Relaxed structures: AlVO4

In AlVO4, one O atom in 16 (next to 2 Al and 1 V) was replaced by N, S or Br. All runs used one cell of 24 atoms, in which the atoms and the lattice relaxed.

N substituting for O (next to 2 Al and 1 V) in AlVO4 (Pnc2), 1 in 16, spin-polarized, relaxed in HSE06:
24
Lattice="-4.6734 4.357 0.0526 4.6585 4.3408 0.0687 -0.0019 -4.4245 -5.5366" pbc="T T T"
Al -0.017 -0.081 -5.422
Al -0.039 4.255 -5.366
O -3.138 -1.157 -5.304
O 1.525 -1.158 -5.267
O -1.588 0.949 -5.206
O 3.072 0.922 -5.233
O -0.81 -1.016 -3.96
N -3.834 0.914 -3.947
O 0.852 0.906 -3.919
O -0.837 3.345 -3.875
V -2.266 -0.024 -3.483
V 2.342 0.012 -3.504
Al -0.008 2.16 -2.636
O -1.522 1.107 -2.474
O 3.104 1.108 -2.479
O -3.105 3.189 -2.462
O 1.524 3.188 -2.475
Al -0.003 6.516 -2.549
O 0.834 1.186 -1.192
O -0.847 3.125 -1.148
O 3.796 3.11 -1.148
O 0.807 5.527 -1.114
V -2.348 2.19 -0.76
V 2.3 2.166 -0.733

N substituting for O (next to 2 Al and 1 V) in AlVO4 (Pnc2), 1 in 16, spin-polarized, relaxed in PBEsol:
24
Lattice="-4.6978 4.3635 0.0394 4.6772 4.3412 0.05 0.0042 -4.408 -5.5083" pbc="T T T"
Al -0.011 -0.066 -5.404
Al -0.032 4.274 -5.371
O -3.137 -1.12 -5.268
O 1.547 -1.123 -5.229
O 3.091 0.936 -5.222
O -1.584 0.968 -5.2
O -0.806 -1.006 -3.948
N -3.857 0.937 -3.94
O 0.839 0.93 -3.913
O -0.823 3.365 -3.874
V -2.303 -0.017 -3.498
V 2.347 0.014 -3.52
Al -0.01 2.162 -2.639
Al -0.016 6.534 -2.575
O -1.542 1.127 -2.467
O 3.11 1.13 -2.469
O -3.12 3.198 -2.463
O 1.535 3.182 -2.465
O 0.828 1.181 -1.19
O -0.836 3.136 -1.157
O 3.828 3.122 -1.156
O 0.801 5.533 -1.134
V -2.353 2.187 -0.783
V 2.315 2.163 -0.757

N substituting for O (next to 2 Al and 1 V) in AlVO4 (Pnc2), 1 in 16, spin-polarized, relaxed in r2SCAN:
24
Lattice="-4.6936 4.3632 0.0367 4.6776 4.3457 0.0479 0.0015 -4.4071 -5.5143" pbc="T T T"
Al -0.009 -0.06 -5.413
Al -0.031 4.278 -5.38
O -3.143 -1.12 -5.278
O 1.539 -1.121 -5.247
O 3.097 0.944 -5.234
O -1.58 0.972 -5.21
O -0.806 -1.005 -3.953
N -3.859 0.944 -3.946
O 0.841 0.933 -3.921
O -0.83 3.361 -3.886
V -2.292 -0.023 -3.494
V 2.348 0.011 -3.517
Al -0.011 2.165 -2.645
Al -0.012 6.539 -2.574
O -1.533 1.126 -2.475
O 3.117 1.132 -2.478
O -3.125 3.203 -2.469
O 1.525 3.194 -2.48
O 0.83 1.184 -1.194
O -0.836 3.14 -1.161
O 3.827 3.129 -1.162
O 0.806 5.537 -1.137
V -2.351 2.186 -0.776
V 2.316 2.161 -0.754

S substituting for O (next to 2 Al and 1 V) in AlVO4 (Pnc2), 1 in 16, relaxed in HSE06:
24
Lattice="-4.796 4.5732 0.1503 4.6675 4.4353 0.375 -0.0649 -4.8307 -5.8745" pbc="T T T"
O -3.365 -1.515 -5.693
O 1.356 -1.34 -5.629
O -1.649 0.589 -5.301
O 2.929 0.633 -5.251
S -3.871 0.995 -4.232
O -0.75 -1.21 -4.079
O -0.996 3.271 -3.839
O 0.917 0.883 -3.709
V -2.079 -0.147 -3.522
V 2.325 0.011 -3.48
Al -0.078 2.23 -2.615
O -1.504 1.025 -2.474
O 3.16 0.966 -2.409
O -3.222 3.232 -2.398
O 1.487 3.208 -2.411
Al -0.184 6.777 -2.102
O 0.755 1.159 -1.129
O -0.949 3.145 -1.109
O 3.719 3.062 -0.901
O 0.689 5.656 -0.873
V -2.52 2.272 -0.776
V 2.066 2.099 -0.389
Al -0.195 4.344 0.076
Al 4.446 4.239 0.314

S substituting for O (next to 2 Al and 1 V) in AlVO4 (Pnc2), 1 in 16, relaxed in PBEsol:
24
Lattice="-4.7985 4.5482 0.1462 4.6973 4.4413 0.3128 -0.0464 -4.7824 -5.784" pbc="T T T"
O -3.34 -1.446 -5.566
O 1.434 -1.27 -5.512
O -1.626 0.647 -5.241
O 2.998 0.684 -5.227
S -3.874 1.008 -4.183
O -0.748 -1.199 -4.036
O 0.891 0.874 -3.766
O -0.968 3.291 -3.814
V -2.093 -0.154 -3.467
V 2.339 0.003 -3.493
Al -0.052 2.212 -2.612
O 3.149 1 -2.396
O -1.518 1.056 -2.435
O -3.216 3.225 -2.384
O 1.512 3.187 -2.371
Al -0.156 6.75 -2.139
O 0.751 1.149 -1.163
O -0.916 3.164 -1.096
O 3.749 3.088 -0.954
O 0.727 5.658 -0.907
V -2.483 2.284 -0.769
V 2.1 2.118 -0.455
Al -0.137 4.381 0.095
Al 4.51 4.248 0.252

S substituting for O (next to 2 Al and 1 V) in AlVO4 (Pnc2), 1 in 16, relaxed in r2SCAN:
24
Lattice="-4.8005 4.5609 0.1432 4.6904 4.4436 0.3335 -0.0551 -4.8 -5.819" pbc="T T T"
O -3.353 -1.463 -5.617
O 1.403 -1.285 -5.559
O -1.627 0.632 -5.275
O 2.98 0.67 -5.242
S -3.881 1.008 -4.201
O -0.751 -1.204 -4.055
O 0.897 0.887 -3.751
O -0.975 3.283 -3.832
V -2.093 -0.149 -3.491
V 2.332 0.008 -3.489
Al -0.061 2.219 -2.616
O -1.514 1.051 -2.452
O 3.155 0.995 -2.398
O -3.229 3.236 -2.396
O 1.504 3.192 -2.386
Al -0.17 6.768 -2.132
O 0.75 1.15 -1.155
O -0.925 3.162 -1.107
O 3.746 3.09 -0.94
O 0.707 5.664 -0.898
V -2.498 2.277 -0.772
V 2.09 2.113 -0.434
Al -0.158 4.366 0.08
Al 4.497 4.245 0.275

Br substituting for O (next to 2 Al and 1 V) in AlVO4 (Pnc2), 1 in 16, spin-polarized, relaxed in HSE06:
24
Lattice="-4.9255 4.6723 0.2624 4.7526 4.4887 0.5096 -0.0542 -5.0623 -6.0457" pbc="T T T"
O -3.406 -1.68 -5.724
O -1.753 0.361 -5.375
O 2.92 0.451 -5.224
O -0.662 -1.319 -4.111
Br -4.029 0.957 -4.066
O -0.976 3.232 -3.754
V -2.026 -0.266 -3.653
O 1.017 0.772 -3.63
V 2.422 -0.032 -3.424
O -1.511 0.899 -2.621
Al -0.092 2.168 -2.52
O 1.596 3.053 -2.382
O 3.221 0.962 -2.319
O -3.268 3.218 -2.296
Al -0.193 6.895 -1.818
O 0.606 1.091 -1.09
O -1.034 3.151 -1.026
O 3.832 3.131 -0.831
V -2.634 2.363 -0.665
V 2.086 2.226 -0.62
O 0.648 5.778 -0.611
O 1.352 3.492 0.129
Al -0.259 4.382 0.149
Al 4.407 4.325 0.396

Br substituting for O (next to 2 Al and 1 V) in AlVO4 (Pnc2), 1 in 16, spin-polarized, relaxed in PBEsol:
24
Lattice="-4.8399 4.6039 0.2638 4.7438 4.5061 0.4213 -0.0429 -4.9834 -5.9712" pbc="T T T"
O -3.387 -1.588 -5.659
O -1.675 0.494 -5.346
O 2.985 0.531 -5.26
O -0.674 -1.308 -4.102
Br -3.988 0.913 -4.074
O -0.933 3.233 -3.768
O 0.979 0.819 -3.706
V -2.021 -0.216 -3.562
V 2.412 -0.03 -3.491
Al -0.024 2.161 -2.55
O -1.501 0.979 -2.52
O 3.226 0.965 -2.381
O 1.622 3.044 -2.317
O -3.215 3.182 -2.316
Al -0.148 6.849 -1.919
O 0.692 1.101 -1.111
O -0.949 3.155 -1.023
O 3.79 3.155 -0.925
V -2.555 2.347 -0.685
O 0.713 5.742 -0.705
V 2.123 2.21 -0.594
O 1.459 3.5 0.234
Al -0.189 4.395 0.156
Al 4.482 4.299 0.313

Br substituting for O (next to 2 Al and 1 V) in AlVO4 (Pnc2), 1 in 16, spin-polarized, relaxed in r2SCAN:
24
Lattice="-4.885 4.623 0.2435 4.7676 4.4997 0.4499 -0.0601 -4.9939 -5.9952" pbc="T T T"
O -3.414 -1.604 -5.683
O -1.707 0.437 -5.355
O 2.969 0.523 -5.245
O -0.67 -1.304 -4.101
Br -4.024 0.944 -4.071
O -0.958 3.237 -3.78
O 0.987 0.805 -3.687
V -2.031 -0.249 -3.613
V 2.42 -0.021 -3.455
O -1.525 0.946 -2.573
Al -0.062 2.15 -2.551
O 1.601 3.068 -2.39
O 3.217 0.993 -2.34
O -3.243 3.203 -2.319
Al -0.148 6.87 -1.89
O 0.639 1.091 -1.114
O -0.99 3.155 -1.039
O 3.847 3.167 -0.897
V -2.589 2.342 -0.676
O 0.694 5.763 -0.675
V 2.122 2.231 -0.644
Al -0.21 4.385 0.136
O 1.409 3.504 0.162
Al 4.49 4.31 0.342
